Relaxed point defects in NiHfB2O6 (R-3)

Each is one defect in a periodic cell, named by the atoms that it adds and removes. Nearby atoms may have rearranged, and its site needn't be the most stable one. Unless it was free, the lattice is the bulk crystal's, which may come from another functional.

One O vacancy (B28Hf14Ni14O83), relaxed in r2SCANh:
139
Lattice="-2.3583 6.8077 9.9522 7.0748 -1.3615 9.9522 4.7165 5.4462 -9.9522" pbc="T T T"
O 4.02 4.269 -6.219
B 4.721 5.45 -6.186
O 6.092 5.432 -6.209
O 4.045 6.65 -6.213
B 2.356 4.077 -3.772
B 7.078 4.076 -3.78
O 7.77 5.263 -3.751
B 4.713 8.157 -3.773
O 3.036 2.884 -3.741
O 5.704 4.084 -3.742
O 3.051 5.263 -3.74
O 5.394 6.966 -3.739
O 3.34 8.167 -3.744
Hf 4.715 5.435 -2.488
O 1.375 2.706 -1.236
B 4.713 2.717 -1.207
O 6.086 2.709 -1.242
O 4.035 3.912 -1.233
O 8.75 3.913 -1.244
O 1.662 5.616 -1.238
O 6.378 5.62 -1.239
B 2.357 6.801 -1.208
O 3.731 6.792 -1.239
B 7.073 6.805 -1.214
O 6.395 8 -1.244
O 4.018 9.7 -1.239
Ni 2.359 4.084 0.002
Ni 7.071 4.08 -0.004
Ni 11.787 4.086 0.001
Ni 4.721 8.161 0.003
B 2.328 1.381 1.226
O 7.765 2.543 1.233
O 3.038 2.556 1.246
O 5.4 4.25 1.241
O 10.11 4.243 1.228
O 8.061 5.449 1.23
B 9.431 5.434 1.183
O 3.36 5.466 1.235
B 4.736 5.453 1.217
O 3.037 8.334 1.236
B 2.358 9.528 1.203
O 5.699 9.541 1.229
O 3.051 10.714 1.236
O 0.951 1.401 1.269
O 0.675 4.253 1.252
O 5.44 6.632 1.257
Hf 4.711 2.724 2.485
Hf 9.429 2.713 2.485
Hf -0.07 2.758 2.498
Hf 2.361 6.803 2.485
Hf 7.129 6.819 2.5
Hf 4.716 10.892 2.485
O 4.035 1.185 3.733
O 1.606 2.904 3.743
O 6.375 2.908 3.737
O 3.696 4.065 3.729
O 8.45 4.074 3.732
O 1.639 5.271 3.722
O 6.408 5.289 3.739
O 4.027 6.98 3.736
O 8.849 6.994 3.72
O 1.374 8.155 3.736
O 6.104 8.153 3.735
O 4.047 9.356 3.734
B 2.322 4.079 3.759
B 7.076 4.089 3.765
B 4.727 8.163 3.764
Ni -0.084 5.37 4.91
Ni 2.35 1.359 4.97
Ni 7.072 1.359 4.971
Ni 4.711 5.441 4.967
Ni 9.44 5.442 4.975
Ni 2.358 9.526 4.971
Ni 7.103 9.512 4.961
O 5.39 1.527 6.205
O 3.336 2.73 6.205
B 4.71 2.721 6.176
O 8.057 2.726 6.207
O 0.679 3.902 6.196
O 5.406 3.905 6.206
O 3.029 5.607 6.196
O 7.753 5.608 6.205
O 0.973 6.805 6.206
B 2.343 6.8 6.169
O 5.698 6.81 6.206
B 7.072 6.801 6.176
O 3.044 7.985 6.202
O 7.769 7.984 6.203
O 5.401 9.691 6.2
Hf 4.716 -0.007 7.453
Hf 2.344 4.088 7.45
Hf 7.072 4.081 7.458
Hf 0 8.152 7.454
Hf 4.709 8.166 7.452
Hf 9.429 8.163 7.46
O 6.381 0.17 8.703
O 3.73 1.347 8.702
B 7.078 1.354 8.739
O 6.398 2.549 8.708
O 4.013 4.26 8.701
B -0.008 5.442 8.746
O 1.366 5.436 8.712
B 4.709 5.445 8.733
O 6.083 5.434 8.704
O -0.688 6.636 8.72
O 4.029 6.638 8.705
O 8.752 6.633 8.712
O 1.659 8.342 8.715
O 6.375 8.342 8.705
B 7.07 9.526 8.738
O 8.444 9.517 8.709
Ni 4.713 2.724 9.928
Ni 2.345 6.811 9.949
Ni 7.071 6.805 9.943
O 5.409 1.175 11.143
B 2.354 4.087 11.148
O 3.04 2.897 11.18
O 5.704 4.093 11.166
B 7.076 4.089 11.151
O 3.046 5.273 11.18
O 7.773 5.27 11.179
O 0.645 6.99 11.191
O 5.394 6.974 11.177
O 3.337 8.176 11.186
B 4.712 8.166 11.152
O 8.059 8.174 11.184
Hf 4.713 5.439 12.429
B 4.899 2.709 13.688
O 4.161 3.879 13.678
O 1.679 5.608 13.679
O 6.379 5.611 13.675
B 2.361 6.801 13.714
O 3.735 6.795 13.685
B 7.076 6.795 13.717
O 6.396 7.991 13.687
O 3.343 5.447 16.148
B 4.717 5.442 16.128
O 5.395 4.248 16.173
O 5.407 6.628 16.156
